Relaxed surfaces of TeSe3O (P1)

Miller indices refer to the conventional cell with roughly a = 4.4 Å, b = 6.6 Å, c = 10.4 Å, alpha = 101.4°, beta = 97.0°, gamma = 94.8°. A slab's termination, or an adsorbate's site, needn't be the most stable one. Unless it was free, the lattice is the bulk crystal's, which may come from another functional.

A (01-1) slab (4 O, 12 Se and 4 Te atoms), relaxed in r2SCAN+rVV10 with the first 9 atoms held:
20
Lattice="4.2919 0 0 2.0066 10.4634 0 0 0 23.1588" pbc="T T F"
Se 1.607 2.631 9.906
Se 4.451 4.496 9.852
Se 1.662 6.324 10.016
Se 3.497 9.168 10.338
Te 3.255 10.388 12.821
Se 4.81 6.207 12.971
O 5.091 10.019 12.966
O 2.907 8.517 13.337
Se 1.814 4.362 13.51
Se 5.647 8.422 7.031
O 3.644 2.088 7.18
Te 1.826 2.372 7.344
O 1.509 0.457 7.512
Se 2.578 6.622 7.808
Te 2.018 10.306 8.729
Te 5.763 8.065 14.694
Se 1.026 0.302 15.467
Se 3.857 2.143 15.541
Se 1.092 3.933 15.706
Se 2.959 6.784 16.086

A (01-1) slab (4 O, 12 Se and 4 Te atoms), relaxed in r2SCAN+rVV10 with the first 10 atoms held:
20
Lattice="4.2919 0 0 2.0066 10.4634 0 0 0 23.1588" pbc="T T F"
Se 5.647 8.422 5.781
O 3.644 2.088 5.93
Te 1.826 2.372 6.094
O 1.509 0.457 6.262
Se 2.578 6.622 6.558
Te 2.018 10.306 7.479
Se 4.451 4.496 8.602
Se 1.607 2.631 8.656
Se 1.662 6.324 8.766
Se 3.497 9.168 9.088
Se 4.825 6.275 11.682
Te 1.088 0.177 11.817
O 4.935 10.408 11.789
O 2.8 8.745 12.14
Se 1.787 4.496 12.464
Te 5.636 8.174 13.431
Se 0.873 0.479 14.429
Se 3.735 2.347 14.499
Se 0.97 4.141 14.64
Se 2.838 6.955 14.868

A (01-1) slab (4 O, 12 Se and 4 Te atoms), relaxed in r2SCAN+rVV10 with the first 10 atoms held:
20
Lattice="4.2919 0 0 2.0066 10.4634 0 0 0 23.1588" pbc="T T F"
Se 2.959 6.784 5.823
Se 1.092 3.933 6.202
Se 1.026 0.302 6.442
Se 3.857 2.143 6.368
Te 5.763 8.065 7.214
Se 1.814 4.362 8.399
O 2.907 8.517 8.572
Se 4.81 6.207 8.937
O 5.091 10.019 8.943
Te 3.255 10.388 9.088
Se 3.471 8.907 11.749
Se 1.577 6.202 11.767
Se 1.441 2.519 11.907
Se 4.314 4.414 11.917
Te 1.94 10.105 13.244
Se 2.492 6.397 14.026
O 1.403 0.379 14.425
Te 1.696 2.303 14.48
O 3.52 2.048 14.616
Se 5.62 8.174 14.925

A (01-1) slab with H added as an adsorbate (1 H, 8 O, 24 Se and 8 Te atoms), relaxed in r2SCAN+rVV10 with the first 20 atoms held:
41
Lattice="8.5838 0 0 2.0066 10.4634 0 0 0 23.1588" pbc="T T F"
Se 2.959 6.784 5.823
Se 7.251 6.784 5.823
Se 1.092 3.933 6.202
Se 5.384 3.933 6.202
Se 1.026 0.302 6.442
Se 5.318 0.302 6.442
Se 3.857 2.143 6.368
Se 8.149 2.143 6.368
Te 5.763 8.065 7.214
Te 10.055 8.065 7.214
Se 1.814 4.362 8.399
Se 6.106 4.362 8.399
O 2.907 8.517 8.572
O 7.199 8.517 8.572
Se 4.81 6.207 8.937
Se 9.101 6.207 8.937
O 5.091 10.019 8.943
O 9.382 10.019 8.943
Te 3.255 10.388 9.088
Te 7.547 10.388 9.088
Se 7.9 8.869 11.748
Se 5.869 6.012 11.75
Se 1.502 6.072 11.835
Se 3.08 8.834 11.762
Se 8.635 4.19 11.915
Se 4.29 4.254 11.985
Se 5.674 2.344 12.059
Se 1.553 2.411 12.193
Te 5.762 9.645 12.781
Te 10.066 10.047 13.319
Se 6.758 6.184 13.991
Se 2.308 6.368 14.113
O 1.058 0.327 14.711
Te 6.078 2.263 14.65
O 7.933 2.667 14.718
O 6.208 0.428 14.786
Te 1.404 2.179 14.792
Se 5.565 8.03 14.773
O 3.396 1.708 15.014
Se 9.65 8.095 15.002
H 3.503 0.749 15.089

A (01-1) slab with H added as an adsorbate (1 H, 8 O, 24 Se and 8 Te atoms), relaxed in r2SCAN+rVV10 with the first 20 atoms held:
41
Lattice="8.5838 0 0 2.0066 10.4634 0 0 0 23.1588" pbc="T T F"
Se 2.959 6.784 5.823
Se 7.251 6.784 5.823
Se 1.092 3.933 6.202
Se 5.384 3.933 6.202
Se 1.026 0.302 6.442
Se 5.318 0.302 6.442
Se 3.857 2.143 6.368
Se 8.149 2.143 6.368
Te 5.763 8.065 7.214
Te 10.055 8.065 7.214
Se 1.814 4.362 8.399
Se 6.106 4.362 8.399
O 2.907 8.517 8.572
O 7.199 8.517 8.572
Se 4.81 6.207 8.937
Se 9.101 6.207 8.937
O 5.091 10.019 8.943
O 9.382 10.019 8.943
Te 3.255 10.388 9.088
Te 7.547 10.388 9.088
Se 6.133 2.367 11.62
Se 1.501 2.706 11.694
Se 3.618 9.022 11.677
Se 7.861 8.991 11.658
Se 8.472 4.45 11.829
Se 1.459 6.298 11.827
Se 6.045 6.396 11.997
Se 4.509 4.658 12.449
Te 6.329 10.385 13.01
Te 2.109 10.377 13.167
Se 2.759 5.784 13.709
O 1.689 0.62 14.138
Te 6.254 2.43 14.12
Se 6.968 6.824 14.163
O 5.757 0.538 14.278
O 3.724 2.305 14.33
Te 1.905 2.582 14.254
O 8.041 1.964 14.435
Se 5.628 8.576 14.818
Se 10.261 8.785 15.113
H 9.001 9.525 15.324

A (01-1) slab with H added as an adsorbate (1 H, 8 O, 24 Se and 8 Te atoms, net moment 0.4 μB), relaxed in r2SCAN+rVV10 with the first 20 atoms held:
41
Lattice="8.5838 0 0 2.0066 10.4634 0 0 0 23.1588" pbc="T T F"
Se 5.647 8.422 5.781
Se 9.939 8.422 5.781
O 3.644 2.088 5.93
O 7.936 2.088 5.93
Te 1.826 2.372 6.094
Te 6.118 2.372 6.094
O 1.509 0.457 6.262
O 5.8 0.457 6.262
Se 2.578 6.622 6.558
Se 6.869 6.622 6.558
Te 2.018 10.306 7.479
Te 6.309 10.306 7.479
Se 4.451 4.496 8.602
Se 8.743 4.496 8.602
Se 1.607 2.631 8.656
Se 5.898 2.631 8.656
Se 1.662 6.324 8.766
Se 5.954 6.324 8.766
Se 3.497 9.168 9.088
Se 7.789 9.168 9.088
Te 1.099 0.189 11.541
O 2.949 0.142 11.628
Te 5.255 0.052 11.678
Se 4.682 6.318 11.72
Se 9.032 6.454 11.711
O 9.139 10.02 11.813
O 6.873 8.678 12.069
O 2.798 8.784 12.095
Se 6.03 4.57 12.4
Se 1.678 4.652 12.532
Te 9.766 8.501 13.243
Te 5.479 8.174 13.498
Se 0.852 0.503 14.239
Se 5.094 0.448 14.331
Se 3.711 2.349 14.373
Se 7.906 2.298 14.365
Se 5.246 4.128 14.57
Se 9.365 4.121 14.638
Se 2.782 7.01 14.828
Se 7.014 7.018 14.919
H 2.599 8.051 15.859

A (01-1) slab (8 O, 24 Se and 8 Te atoms), relaxed in r2SCAN+rVV10 with the first 20 atoms held:
40
Lattice="8.5838 0 0 2.0066 10.4634 0 0 0 23.1588" pbc="T T F"
Se 5.647 8.422 5.781
Se 9.939 8.422 5.781
O 3.644 2.088 5.93
O 7.936 2.088 5.93
Te 1.826 2.372 6.094
Te 6.118 2.372 6.094
O 1.509 0.457 6.262
O 5.8 0.457 6.262
Se 2.578 6.622 6.558
Se 6.869 6.622 6.558
Te 2.018 10.306 7.479
Te 6.309 10.306 7.479
Se 4.451 4.496 8.602
Se 8.743 4.496 8.602
Se 1.607 2.631 8.656
Se 5.898 2.631 8.656
Se 1.662 6.324 8.766
Se 5.954 6.324 8.766
Se 3.497 9.168 9.088
Se 7.789 9.168 9.088
Se 4.843 6.268 11.68
Se 9.137 6.265 11.685
Te 1.113 0.163 11.826
Te 5.407 0.167 11.828
O 4.957 10.377 11.794
O 9.25 10.389 11.787
O 2.818 8.731 12.14
O 7.118 8.732 12.143
Se 1.816 4.487 12.455
Se 6.091 4.482 12.454
Te 5.663 8.16 13.434
Te 9.951 8.159 13.434
Se 0.888 0.453 14.44
Se 5.196 0.458 14.439
Se 3.756 2.322 14.49
Se 8.056 2.332 14.493
Se 1.004 4.123 14.631
Se 5.274 4.123 14.629
Se 2.867 6.941 14.866
Se 7.156 6.935 14.867

A (01-1) slab (8 O, 24 Se and 8 Te atoms), relaxed in r2SCAN+rVV10 with the first 20 atoms held:
40
Lattice="8.5838 0 0 2.0066 10.4634 0 0 0 23.1588" pbc="T T F"
Se 2.959 6.784 5.823
Se 7.251 6.784 5.823
Se 1.092 3.933 6.202
Se 5.384 3.933 6.202
Se 1.026 0.302 6.442
Se 5.318 0.302 6.442
Se 3.857 2.143 6.368
Se 8.149 2.143 6.368
Te 5.763 8.065 7.214
Te 10.055 8.065 7.214
Se 1.814 4.362 8.399
Se 6.106 4.362 8.399
O 2.907 8.517 8.572
O 7.199 8.517 8.572
Se 4.81 6.207 8.937
Se 9.101 6.207 8.937
O 5.091 10.019 8.943
O 9.382 10.019 8.943
Te 3.255 10.388 9.088
Te 7.547 10.388 9.088
Se 1.536 6.188 11.739
Se 7.477 8.804 11.687
Se 5.757 6.092 11.84
Se 3.499 8.958 11.794
Se 8.562 4.406 11.896
Se 1.367 2.508 11.988
Se 4.265 4.251 12.013
Se 5.719 2.387 12.055
Te 5.668 9.897 12.938
Te 10.127 10.211 13.387
Se 2.374 6.425 14.03
Se 6.653 6.377 14.086
O 0.926 0.471 14.577
Te 1.65 2.317 14.593
Te 6.138 2.314 14.64
O 6.564 0.448 14.656
O 3.375 1.698 14.697
O 7.859 2.947 14.721
Se 9.699 8.149 14.894
Se 5.497 8.185 14.949

A (01-1) slab (8 O, 24 Se and 8 Te atoms), relaxed in HSE06+D4 with the first 20 atoms held:
40
Lattice="8.5838 0 0 2.0066 10.4634 0 0 0 23.1588" pbc="T T F"
Se 2.959 6.784 5.823
Se 7.251 6.784 5.823
Se 1.092 3.933 6.202
Se 5.384 3.933 6.202
Se 1.026 0.302 6.442
Se 5.318 0.302 6.442
Se 3.857 2.143 6.368
Se 8.149 2.143 6.368
Te 5.763 8.065 7.214
Te 10.055 8.065 7.214
Se 1.814 4.362 8.399
Se 6.106 4.362 8.399
O 2.907 8.517 8.572
O 7.199 8.517 8.572
Se 4.81 6.207 8.937
Se 9.101 6.207 8.937
O 5.091 10.019 8.943
O 9.382 10.019 8.943
Te 3.255 10.388 9.088
Te 7.547 10.388 9.088
Se 1.612 6.253 11.712
Se 5.904 6.253 11.712
Se 3.496 8.895 11.684
Se 7.788 8.895 11.684
Se 1.463 2.585 11.802
Se 5.755 2.585 11.802
Se 4.361 4.476 11.882
Se 8.653 4.476 11.882
Te 1.967 10.111 13.142
Te 6.259 10.111 13.142
Se 2.514 6.442 13.949
Se 6.806 6.442 13.949
O 1.407 0.412 14.295
O 5.699 0.412 14.295
Te 1.709 2.323 14.342
Te 6.001 2.323 14.342
O 3.523 2.083 14.464
O 7.814 2.083 14.464
Se 5.64 8.232 14.816
Se 9.931 8.232 14.816

A (01-1) slab with H added as an adsorbate (1 H, 8 O, 24 Se and 8 Te atoms), relaxed in HSE06+D4 with the first 20 atoms held:
41
Lattice="8.5838 0 0 2.0066 10.4634 0 0 0 23.1588" pbc="T T F"
Se 2.959 6.784 5.823
Se 7.251 6.784 5.823
Se 1.092 3.933 6.202
Se 5.384 3.933 6.202
Se 1.026 0.302 6.442
Se 5.318 0.302 6.442
Se 3.857 2.143 6.368
Se 8.149 2.143 6.368
Te 5.763 8.065 7.214
Te 10.055 8.065 7.214
Se 1.814 4.362 8.399
Se 6.106 4.362 8.399
O 2.907 8.517 8.572
O 7.199 8.517 8.572
Se 4.81 6.207 8.937
Se 9.101 6.207 8.937
O 5.091 10.019 8.943
O 9.382 10.019 8.943
Te 3.255 10.388 9.088
Te 7.547 10.388 9.088
Se 5.871 6.084 11.699
Se 7.913 8.883 11.695
Se 1.525 6.166 11.8
Se 3.121 8.879 11.754
Se 5.687 2.437 11.94
Se 4.307 4.335 11.92
Se 8.64 4.32 11.864
Se 1.522 2.519 12.096
Te 5.776 9.649 12.717
Te 10.065 10.11 13.23
Se 6.761 6.215 13.915
Se 2.276 6.446 14.063
Te 6.041 2.321 14.503
O 1.006 0.425 14.594
O 6.173 0.497 14.636
O 7.882 2.724 14.599
Te 1.35 2.271 14.651
Se 5.595 8.073 14.7
O 3.335 1.814 14.834
H 3.438 0.859 14.905
Se 9.616 8.198 14.898
